Relaxed structures from a DFT study of these cases:
- an O vacancy with added H and F near the interface of amorphous HfO2 on amorphous In3GaZn2O8
- an O vacancy near the interface of amorphous HfO2 on amorphous In3GaZn2O8

They can include metastable forms and reference structures, such as a clean host or a free molecule. Learned potentials proposed many of the starting structures, and made any amorphous part.

A periodic cell (FGa10HHf40In30O159Zn20), relaxed in r2SCAN:
261
Lattice="11 0 0 0 11 0 0 0 26.6804" pbc="T T T"
O 4.312 5.709 0.32
In 1.725 9.247 0.289
O 5.074 10.965 0.49
Ga 0.818 4.074 0.743
O 3.474 8.233 0.715
O 10.473 5.361 0.863
In 9.606 1.816 0.952
Zn 5.05 1.844 1.06
O 0.419 7.736 1.111
O 6.963 5.273 1.419
Zn 6.896 7.373 1.423
O 8.848 7.317 1.547
O 7.416 9.631 1.467
In 9.614 9.362 1.805
O 0.533 2.603 1.88
O 0.697 10.174 1.908
O 1.913 5.013 2.015
In 4.842 9.482 1.969
In 1.815 0.945 2.093
In 3.653 6.462 2.118
Zn 7.228 0.367 2.327
In 8.857 5.248 2.305
O 3.533 2.154 2.365
Ga 0.734 6.444 2.422
O 9.233 0.378 2.471
O 6.36 2.213 2.526
Zn 5.918 4.08 2.486
O 9.088 3.179 2.716
O 5.381 7.577 2.746
O 3.129 10.396 2.944
Zn 3.002 3.752 3.337
O 2.124 7.312 3.308
O 4.567 4.981 3.479
O 5.792 10.65 3.543
Zn 4.316 0.891 3.744
O 10.506 5.843 3.653
In 1.559 9.225 3.76
Zn 7.744 2.397 3.942
In 10.934 3.418 3.942
O 10.277 9.04 3.888
O 0.696 1.276 4.179
O 7.867 5.6 4.202
In 9.974 0.094 4.517
In 5.767 6.553 4.651
In 9.246 7.342 4.688
O 8.021 0.658 4.927
O 1.825 3.779 4.878
O 7.28 8.047 4.923
In 6.661 9.911 5.336
O 3.54 1.417 5.378
O 7.016 3.067 5.631
O 9.741 3.628 5.629
O 3.867 6.862 5.724
Ga 8.046 4.63 5.819
O 1.887 9.174 5.821
In 1.56 1.477 6.132
In 2.599 5.229 6.2
O 6.283 5.45 6.346
O 4.751 9.716 6.36
O 10.76 0.113 6.502
O 9.888 7.995 6.561
Ga 3.416 8.423 6.552
Ga 4.248 0.455 6.77
Zn 5.453 3.562 6.799
In 7.633 1.432 6.915
Zn 0.322 9.224 6.95
O 7.494 10.357 7.218
O 5.567 1.555 7.391
O 8.776 5.353 7.41
O 0.943 5.557 7.374
O 3.771 4.141 7.487
In 10.502 4.003 7.644
O 2.731 0.497 7.801
O 0.823 2.345 7.935
Ga 9.103 7.098 7.91
O 9.047 2.32 8.104
Zn 6.445 6.012 8.145
O 2.96 8.123 8.377
In 10.331 0.593 8.525
O 6.348 4.052 8.776
O 7.509 7.56 8.758
Zn 1.302 6.604 8.931
O 0.548 9.756 8.883
In 7.037 9.677 9.088
Zn 2.129 2.096 9.334
O 10.338 7.016 9.288
In 2.653 10.051 9.324
Zn 5.389 1.268 9.352
In 4.361 4.438 9.508
O 4.868 10.358 9.625
O 7.245 1.146 9.726
O 9.091 9.984 9.739
In 7.992 3.309 9.771
O 10.023 4.235 9.808
O 5.302 6.397 9.797
O 4.011 2.44 9.896
O 2.647 5.574 10.092
Ga 10.539 8.758 10.254
In 3.612 7.44 10.361
O 10.409 1.181 10.512
O 1.313 7.784 10.698
O 2.338 0.489 10.777
Ga 9.76 5.887 10.791
In 6.976 7.068 11.023
O 6.617 9.119 11.138
In 8.508 0.505 11.225
O 1.644 2.977 11.163
O 7.967 5.227 11.166
O 9.14 7.622 11.388
In 10.596 3.002 11.579
Ga 5.091 10.084 11.575
O 3.514 9.046 11.681
Zn 0.733 0.335 11.769
O 8.477 2.651 11.825
In 3.578 1.945 11.898
In 1.998 4.851 11.981
O 10.933 9.6 12.059
O 4.029 4.082 12.156
O 10.842 5.192 12.195
O 5.449 0.85 12.277
O 5.651 6.733 12.675
In 1.577 8.277 12.718
Zn 8.089 4.252 12.867
O 8.124 10.652 13.041
O 10.932 1.467 13.15
In 9.296 8.753 13.138
Ga 4.562 5.421 13.244
O 2.773 6.461 13.29
O 2.867 1.158 13.727
O 5.255 9.816 13.727
F 6.303 4.056 13.755
O 10.901 7.44 13.842
O 1.275 3.945 13.944
Zn 5.976 8.023 14.049
Hf 6.466 0.327 14.145
O 7.859 7.942 14.292
O 9.109 4.664 14.424
Hf 0.005 5.549 14.399
Zn 3.424 10.352 14.373
H 4.222 1.879 14.471
Zn 9.841 0.724 14.673
Hf 1.226 2.076 14.692
O 2.293 8.76 14.687
O 5.069 1.931 15.003
O 4.357 5.313 15.09
O 8.147 0.423 15.388
O 0.539 10.985 15.398
Hf 3.146 7.039 15.457
O 10.449 2.494 15.615
Zn 8.344 6.734 15.619
O 4.934 7.994 15.716
Hf 5.785 3.977 15.824
O 1.511 5.897 15.881
O 5.92 10.866 16.204
O 2.488 2.383 16.27
O 7.427 2.783 16.274
O 10.021 5.935 16.269
O 3.14 10.705 16.314
Hf 9.216 3.856 16.431
O 6.93 5.482 16.38
Hf 1.355 9.758 16.705
Hf 4.335 1.147 16.989
O 7.635 7.93 17.116
Hf 5.832 8.977 17.228
Hf 7.788 0.902 17.302
O 4.733 3.36 17.347
O 2.513 7.868 17.323
O 10.802 8.299 17.372
O 0.114 4.108 17.607
Hf 0.638 6.42 17.682
O 9.494 10.697 17.663
Hf 1.977 3.323 17.939
O 9.223 2.113 18.199
O 8.589 4.665 18.194
O 5.974 1.296 18.375
Hf 7.082 6.069 18.377
Hf 9.052 8.824 18.358
O 5.309 7.463 18.459
O 4.499 10.005 18.503
O 7.245 10.053 18.535
O 1.292 10.691 18.484
O 3.363 1.905 18.712
O 2.184 5.185 18.723
O 0.883 2.139 19.14
Hf 10.474 0.58 19.247
O 5.93 4.875 19.326
Hf 10.019 3.695 19.441
Hf 3.597 8.201 19.405
Hf 5.257 3.038 19.489
O 10.667 5.882 19.498
O 8.353 7.208 19.521
O 1.478 7.736 19.748
O 10.009 9.512 20.007
Hf 2.493 0.702 20.14
Hf 5.918 10.748 20.069
O 6.835 2.498 20.534
O 9.802 1.957 20.689
O 8.672 4.527 20.698
Hf 1.52 5.793 20.652
O 3.619 6.615 20.65
O 2.711 9.733 20.74
O 4.52 1.066 20.754
O 5.075 9.079 20.899
O 0.622 0.199 21.018
O 0.452 4.011 21.036
O 4.255 3.715 21.135
Hf 9.294 6.346 21.174
Hf 0.697 9.086 21.215
O 7.352 10.684 21.4
O 2.276 1.95 21.74
O 0.104 6.988 21.882
Hf 7.514 3.518 22.048
Hf 0.279 2.155 22.116
O 8.038 7.612 22.106
Hf 4.39 5.517 22.222
O 6.399 5.213 22.386
O 2.255 5.648 22.528
Hf 3.91 9.139 22.616
Hf 4.148 2.172 22.672
Hf 8.216 9.53 22.678
O 1.97 8.571 22.82
O 10.231 9.392 22.798
O 4.166 0.045 23.114
O 8.836 5.329 23.062
O 6.194 2.37 23.246
O 8.941 2.595 23.268
O 4.818 7.369 23.258
O 4.034 4.07 23.615
O 0.588 0.682 23.729
O 0.458 3.266 23.814
Hf 7.245 6.592 23.82
Hf 1.351 6.875 23.843
O 8.627 10.917 24.242
O 7.265 8.654 24.257
O 3.227 1.862 24.57
Hf 9.739 4.198 24.559
Hf 7.528 1.684 24.677
Hf 10.51 10.238 24.714
O 3.77 9.187 24.841
O 6.131 0.182 24.898
O 10.926 5.907 24.882
O 5.749 5.782 25.003
O 2.804 6.295 25.032
O 0.593 8.494 25.239
Hf 4.118 0.115 25.265
Hf 1.176 1.873 25.292
O 8.024 3.511 25.45
O 8.409 6.256 25.466
Hf 3.851 4.283 25.594
Hf 4.48 7.365 25.613
Hf 7.266 9.887 26.087
O 10.839 0.542 26.211
O 10.582 3.088 26.169
O 9.28 9.137 26.2
O 5.29 3.109 26.321
O 2.144 3.518 26.272
Zn 6.737 4.649 26.306
Hf 10.027 7.106 26.351
O 2.375 0.293 26.47
O 6.054 8.258 26.537
O 7.921 0.955 26.617

A periodic cell (FGa10HHf40In30O159Zn20), relaxed in r2SCAN:
261
Lattice="11 0 0 0 11 0 0 0 26.6804" pbc="T T T"
O 4.318 5.705 0.319
In 1.725 9.249 0.286
O 5.067 10.969 0.489
Ga 0.822 4.074 0.741
O 3.475 8.234 0.71
O 10.478 5.365 0.868
In 9.605 1.821 0.95
Zn 5.045 1.848 1.059
O 0.418 7.742 1.109
O 6.962 5.279 1.42
Zn 6.896 7.38 1.423
O 8.848 7.321 1.544
O 7.416 9.632 1.461
In 9.613 9.367 1.802
O 0.531 2.606 1.881
O 0.697 10.178 1.905
O 1.916 5.015 2.012
In 4.838 9.488 1.969
In 1.813 0.95 2.1
In 3.652 6.464 2.113
Zn 7.227 0.373 2.313
In 8.856 5.253 2.305
O 3.532 2.16 2.365
Ga 0.732 6.444 2.417
O 9.232 0.384 2.47
O 6.36 2.22 2.52
Zn 5.917 4.087 2.49
O 9.087 3.185 2.716
O 5.378 7.583 2.743
O 3.127 10.4 2.948
Zn 3.001 3.756 3.341
O 2.122 7.314 3.303
O 4.564 4.988 3.481
O 5.795 10.658 3.536
Zn 4.317 0.896 3.745
O 10.504 5.85 3.653
In 1.553 9.226 3.753
Zn 7.739 2.402 3.94
In 10.93 3.425 3.944
O 10.273 9.049 3.885
O 0.698 1.283 4.184
O 7.862 5.608 4.201
In 9.973 0.103 4.52
In 5.763 6.563 4.65
In 9.244 7.349 4.686
O 8.02 0.669 4.928
O 1.82 3.791 4.879
O 7.277 8.056 4.92
In 6.663 9.922 5.333
O 3.547 1.445 5.375
O 7.008 3.076 5.629
O 9.733 3.638 5.63
O 3.863 6.878 5.72
Ga 8.038 4.641 5.819
O 1.874 9.185 5.812
In 1.562 1.492 6.139
In 2.594 5.245 6.198
O 6.275 5.463 6.348
O 4.746 9.736 6.341
O 10.753 0.132 6.508
Ga 3.41 8.445 6.536
O 9.876 8.014 6.558
Ga 4.254 0.475 6.764
Zn 5.446 3.571 6.792
In 7.63 1.443 6.916
Zn 0.313 9.241 6.949
O 7.489 10.369 7.218
O 5.566 1.57 7.407
O 8.766 5.373 7.406
O 0.933 5.571 7.365
O 3.765 4.151 7.483
In 10.494 4.015 7.641
O 2.732 0.507 7.783
O 0.823 2.362 7.944
Ga 9.079 7.123 7.904
O 9.038 2.336 8.109
Zn 6.437 6.027 8.148
O 2.95 8.149 8.358
In 10.33 0.608 8.537
O 6.343 4.066 8.772
O 7.489 7.59 8.762
Zn 1.269 6.61 8.926
O 0.543 9.765 8.881
In 7.031 9.72 9.101
O 10.31 7.038 9.28
In 2.648 10.077 9.316
Zn 5.377 1.28 9.373
Zn 2.121 2.111 9.359
In 4.356 4.438 9.504
O 4.868 10.361 9.628
O 7.239 1.139 9.733
O 9.087 10.004 9.749
In 7.981 3.323 9.765
O 10.014 4.264 9.804
O 5.303 6.4 9.817
O 4.008 2.453 9.931
O 2.642 5.581 10.072
In 3.602 7.453 10.308
Ga 10.532 8.782 10.255
O 10.398 1.196 10.52
O 2.322 0.523 10.744
O 1.282 7.762 10.687
Ga 9.757 5.919 10.79
In 6.983 7.112 11.018
In 8.501 0.525 11.25
O 1.631 2.997 11.175
O 7.965 5.272 11.162
O 6.626 9.159 11.171
O 9.154 7.658 11.402
In 10.575 3.027 11.555
O 3.483 9.051 11.633
Ga 5.071 10.093 11.591
Zn 0.757 0.389 11.814
O 8.441 2.693 11.813
In 3.574 1.954 11.951
In 1.987 4.877 11.961
O 10.958 9.635 12.06
O 4.016 4.102 12.154
O 10.837 5.209 12.2
O 5.423 0.86 12.28
O 5.675 6.771 12.7
In 1.59 8.309 12.682
Zn 8.091 4.296 12.858
O 10.854 1.54 13.138
O 8.182 10.723 13.103
Ga 4.573 5.462 13.182
In 9.319 8.795 13.151
O 2.808 6.495 13.293
O 2.637 1.032 13.597
O 5.184 9.826 13.698
F 6.276 4.237 13.766
O 10.935 7.458 13.833
O 1.326 3.974 13.959
Zn 6.007 8.097 14.037
Hf 6.386 0.372 14.204
O 7.88 7.976 14.302
O 9.108 4.705 14.422
Hf 0.021 5.571 14.385
Zn 3.394 10.422 14.362
Zn 9.74 0.757 14.601
Hf 1.197 2.06 14.674
O 2.248 8.823 14.686
H 3.338 4.557 15.043
O 5.276 1.936 15.078
O 4.149 5.109 15.072
O 0.446 0.012 15.395
O 8.075 0.475 15.438
Hf 3.083 7.175 15.466
O 10.433 2.505 15.604
Zn 8.315 6.703 15.593
O 4.95 7.865 15.694
Hf 5.885 3.826 15.827
O 1.542 5.905 15.877
O 2.493 2.486 16.209
O 5.815 10.727 16.158
O 6.89 5.476 16.347
O 10.048 5.959 16.257
O 3.065 10.776 16.307
O 7.523 2.82 16.377
Hf 9.283 3.9 16.436
Hf 1.292 9.813 16.7
Hf 4.361 1.194 16.86
O 7.642 7.902 17.114
Hf 5.836 8.927 17.221
O 4.739 3.393 17.339
O 2.487 7.92 17.302
Hf 7.824 0.913 17.353
O 10.795 8.302 17.379
O 0.13 4.115 17.607
Hf 0.644 6.428 17.688
O 9.503 10.685 17.689
Hf 2 3.326 17.938
O 9.256 2.095 18.248
O 8.614 4.677 18.195
O 5.965 1.273 18.312
Hf 7.075 6.039 18.36
O 5.294 7.403 18.445
Hf 9.044 8.805 18.369
O 4.509 9.925 18.509
O 7.237 10.03 18.513
O 1.275 10.702 18.492
O 3.371 1.887 18.655
O 2.194 5.191 18.714
O 0.895 2.142 19.143
Hf 10.477 0.575 19.276
O 5.961 4.831 19.335
Hf 3.613 8.185 19.414
Hf 5.26 3.004 19.473
Hf 10.042 3.694 19.453
O 10.677 5.886 19.495
O 8.339 7.191 19.52
O 1.494 7.731 19.738
O 10.01 9.492 20.019
Hf 5.904 10.712 20.043
Hf 2.502 0.7 20.108
O 6.848 2.453 20.506
O 4.524 1.053 20.72
O 9.82 1.962 20.72
O 8.688 4.516 20.702
Hf 1.532 5.794 20.656
O 3.625 6.59 20.658
O 2.718 9.733 20.733
O 5.077 9.049 20.902
O 0.635 0.192 21.023
O 0.475 4.013 21.033
O 4.279 3.696 21.131
Hf 9.296 6.345 21.171
Hf 0.707 9.082 21.213
O 7.348 10.652 21.368
O 2.295 1.944 21.719
O 0.111 6.986 21.876
Hf 7.512 3.493 22.021
Hf 0.31 2.152 22.119
O 8.042 7.611 22.103
Hf 4.401 5.502 22.225
O 6.411 5.199 22.381
O 2.26 5.641 22.534
Hf 3.913 9.132 22.618
Hf 4.154 2.159 22.666
Hf 8.22 9.53 22.67
O 1.975 8.563 22.817
O 10.236 9.392 22.797
O 4.178 0.04 23.104
O 8.848 5.338 23.061
O 6.195 2.358 23.233
O 8.922 2.603 23.275
O 4.823 7.359 23.258
O 4.035 4.056 23.612
O 0.597 0.68 23.729
O 0.456 3.263 23.814
Hf 7.251 6.587 23.815
Hf 1.353 6.869 23.844
O 8.626 10.921 24.234
O 7.271 8.652 24.251
O 3.225 1.852 24.56
Hf 9.732 4.198 24.557
Hf 7.524 1.689 24.68
Hf 10.509 10.238 24.71
O 3.774 9.184 24.835
O 6.131 0.18 24.898
O 10.929 5.904 24.886
O 5.751 5.774 24.997
O 2.807 6.29 25.034
O 0.595 8.495 25.236
Hf 4.119 0.113 25.262
Hf 1.178 1.87 25.296
O 8.029 3.508 25.468
O 8.411 6.251 25.465
Hf 3.856 4.28 25.591
Hf 4.485 7.361 25.609
Hf 7.27 9.884 26.079
O 10.836 0.544 26.208
O 10.587 3.092 26.17
O 9.282 9.137 26.195
O 5.295 3.102 26.309
O 2.151 3.513 26.273
Zn 6.738 4.652 26.309
Hf 10.029 7.107 26.349
O 2.374 0.292 26.465
O 6.058 8.255 26.53
O 7.922 0.95 26.617

A periodic cell (FGa10HHf40In30O159Zn20), relaxed in r2SCAN:
261
Lattice="11 0 0 0 11 0 0 0 26.6804" pbc="T T T"
O 4.325 5.732 0.322
In 1.72 9.251 0.271
O 5.068 10.991 0.484
Ga 0.819 4.087 0.737
O 3.474 8.252 0.708
O 10.474 5.378 0.874
In 9.603 1.838 0.955
Zn 5.051 1.862 1.072
O 0.412 7.758 1.104
O 6.984 5.294 1.411
Zn 6.893 7.381 1.409
O 8.843 7.336 1.539
O 7.396 9.655 1.46
In 9.587 9.382 1.791
O 0.542 2.613 1.881
O 0.668 10.206 1.873
In 1.832 0.962 2.019
O 1.923 5.046 1.977
In 4.847 9.503 1.955
In 3.651 6.492 2.119
Zn 7.208 0.402 2.306
In 8.865 5.264 2.325
O 3.542 2.163 2.379
Ga 0.728 6.453 2.408
O 9.21 0.399 2.466
O 6.396 2.253 2.501
Zn 5.918 4.105 2.455
O 9.105 3.195 2.741
O 5.385 7.602 2.733
O 3.11 10.41 2.897
Zn 3.012 3.784 3.305
O 2.106 7.343 3.289
O 4.585 5.005 3.456
O 5.766 10.693 3.529
O 10.5 5.89 3.652
In 1.51 9.256 3.683
Zn 4.245 0.872 3.779
O 10.245 9.069 3.872
Zn 7.726 2.435 3.96
In 10.951 3.404 3.965
O 0.667 1.279 4.204
O 7.877 5.614 4.224
In 9.928 0.114 4.504
In 5.78 6.573 4.64
In 9.244 7.364 4.692
O 1.825 3.898 4.799
O 7.986 0.69 4.944
O 7.287 8.088 4.885
In 6.636 9.938 5.315
O 3.474 1.384 5.421
O 9.763 3.658 5.647
O 3.837 6.901 5.605
O 7.02 3.107 5.666
O 1.856 9.345 5.724
Ga 8.076 4.658 5.855
In 1.511 1.259 6.17
In 2.569 5.288 6.169
O 4.733 9.725 6.319
O 6.32 5.523 6.362
Ga 3.355 8.464 6.425
O 10.672 0.06 6.504
O 9.944 7.939 6.571
Ga 4.224 0.44 6.808
Zn 5.467 3.622 6.813
In 7.588 1.444 6.943
Zn 0.349 9.201 6.953
O 7.402 10.369 7.232
O 5.52 1.582 7.404
O 3.782 4.225 7.443
O 8.822 5.328 7.47
O 0.998 5.536 7.478
In 10.558 3.982 7.661
O 2.724 0.374 7.873
O 0.814 2.262 7.931
Ga 9.231 7.043 7.96
O 9.023 2.341 8.103
O 2.814 8.103 8.148
Zn 6.425 6.097 8.159
In 10.272 0.611 8.516
O 6.318 4.15 8.794
O 7.611 7.544 8.785
Zn 1.559 6.723 8.939
O 0.441 9.759 8.892
In 6.933 9.605 9.071
Zn 2.159 1.958 9.301
Zn 5.333 1.241 9.356
O 10.515 7.065 9.36
In 2.604 9.82 9.384
In 4.31 4.521 9.455
O 8.944 10.057 9.699
O 4.853 10.302 9.72
O 7.18 1.286 9.761
In 7.965 3.362 9.769
O 10.024 4.233 9.82
O 5.275 6.541 9.804
O 3.993 2.488 9.86
Ga 10.327 8.849 10.185
O 2.698 5.627 10.252
O 10.353 1.155 10.513
O 1.849 8.1 10.678
O 2.377 0.404 10.769
Ga 9.802 5.887 10.786
In 7.003 7.065 11.015
In 3.801 7.34 11.073
In 8.411 0.546 11.231
O 1.64 2.908 11.161
O 7.986 5.24 11.187
O 6.658 9.129 11.218
O 9.124 7.638 11.319
In 10.596 2.972 11.565
Zn 0.719 0.29 11.677
Ga 5.157 10.142 11.665
In 3.595 1.911 11.848
O 8.49 2.671 11.861
O 10.887 9.54 11.941
In 1.996 4.754 12.044
O 10.861 5.221 12.197
O 5.475 0.891 12.322
O 4.003 3.991 12.261
O 3.645 9.205 12.283
O 5.427 6.754 12.563
In 1.499 8.329 12.762
Zn 8.126 4.274 12.883
O 0.014 1.408 13.117
In 9.217 8.74 13.101
O 8.296 10.729 13.115
O 2.75 6.464 13.25
Ga 4.602 5.302 13.321
O 2.923 1.15 13.763
F 6.309 4.188 13.767
O 10.838 7.473 13.823
O 5.534 9.863 13.864
O 1.201 3.924 13.979
O 7.816 7.607 14.04
Zn 5.969 7.991 14.01
Hf 6.48 0.486 14.294
H 3.661 1.554 14.291
Zn 3.574 10.089 14.277
O 9.13 4.643 14.443
Hf 10.985 5.572 14.406
Zn 9.793 0.592 14.516
Hf 1.099 2.056 14.758
O 2.206 8.694 14.764
O 5.129 1.953 15.109
O 4.339 5.288 15.137
O 0.504 10.957 15.382
O 8.168 0.425 15.451
Hf 3.139 7.01 15.491
O 10.363 2.435 15.607
Zn 8.299 6.687 15.593
O 4.922 8.001 15.675
Hf 5.742 3.884 15.865
O 1.491 5.893 15.87
O 3.189 10.665 16.206
O 2.449 2.34 16.259
O 7.437 2.78 16.335
O 10.008 5.947 16.277
O 5.947 10.872 16.279
O 6.933 5.427 16.385
Hf 9.206 3.861 16.453
Hf 1.389 9.752 16.66
Hf 4.337 1.138 16.938
O 7.652 7.953 17.037
Hf 5.835 8.969 17.213
O 2.549 7.828 17.346
Hf 7.8 0.9 17.355
O 4.641 3.417 17.399
O 10.833 8.299 17.363
O 0.134 4.088 17.585
Hf 0.636 6.407 17.687
O 9.498 10.689 17.685
Hf 2.021 3.314 17.938
O 9.247 2.104 18.226
O 8.609 4.656 18.217
Hf 9.067 8.809 18.337
O 5.965 1.301 18.385
Hf 7.072 6.046 18.358
O 5.33 7.439 18.439
O 4.494 9.969 18.501
O 7.244 10.024 18.544
O 1.325 10.693 18.453
O 3.37 1.869 18.697
O 2.183 5.184 18.721
O 0.906 2.14 19.139
Hf 10.506 0.569 19.24
O 5.961 4.848 19.337
Hf 10.049 3.681 19.445
Hf 3.603 8.178 19.394
Hf 5.252 3.018 19.502
O 10.675 5.873 19.496
O 8.354 7.198 19.486
O 1.487 7.724 19.749
O 10.027 9.485 19.994
Hf 2.512 0.682 20.127
Hf 5.916 10.727 20.062
O 6.845 2.494 20.538
O 3.63 6.594 20.647
O 9.831 1.941 20.694
O 8.708 4.512 20.717
Hf 1.529 5.786 20.654
O 2.724 9.713 20.734
O 4.531 1.061 20.753
O 5.087 9.063 20.903
O 0.642 0.18 21.007
O 0.481 4.002 21.035
O 4.256 3.711 21.144
Hf 9.292 6.35 21.157
Hf 0.704 9.074 21.209
O 7.356 10.69 21.388
O 2.291 1.935 21.731
O 0.101 6.981 21.878
Hf 7.511 3.524 22.042
Hf 0.303 2.147 22.107
O 8.034 7.619 22.086
Hf 4.391 5.516 22.232
O 6.401 5.223 22.379
O 2.258 5.652 22.534
Hf 3.91 9.14 22.61
Hf 4.151 2.168 22.674
Hf 8.218 9.535 22.664
O 1.97 8.567 22.819
O 10.232 9.396 22.792
O 4.176 0.044 23.11
O 8.837 5.349 23.064
O 6.191 2.378 23.25
O 8.931 2.606 23.27
O 4.813 7.374 23.263
O 4.032 4.068 23.624
O 0.597 0.682 23.72
O 0.453 3.267 23.808
Hf 7.246 6.603 23.811
Hf 1.347 6.877 23.843
O 7.268 8.663 24.245
O 8.624 10.925 24.232
Hf 9.733 4.206 24.55
O 3.22 1.854 24.562
Hf 7.529 1.696 24.673
Hf 10.506 10.249 24.703
O 3.756 9.196 24.842
O 6.13 0.191 24.894
O 10.924 5.911 24.889
O 5.748 5.79 24.994
O 2.8 6.302 25.039
O 0.586 8.504 25.231
Hf 4.118 0.121 25.262
Hf 1.171 1.889 25.281
O 8.028 3.52 25.454
O 8.402 6.27 25.466
Hf 3.853 4.303 25.602
Hf 4.48 7.376 25.607
Hf 7.267 9.899 26.074
O 10.832 0.565 26.196
O 10.583 3.11 26.172
O 9.277 9.152 26.197
O 5.288 3.13 26.333
O 2.151 3.517 26.272
Zn 6.745 4.669 26.299
Hf 10.02 7.116 26.351
O 2.371 0.308 26.479
O 6.054 8.274 26.524
O 7.925 0.965 26.612
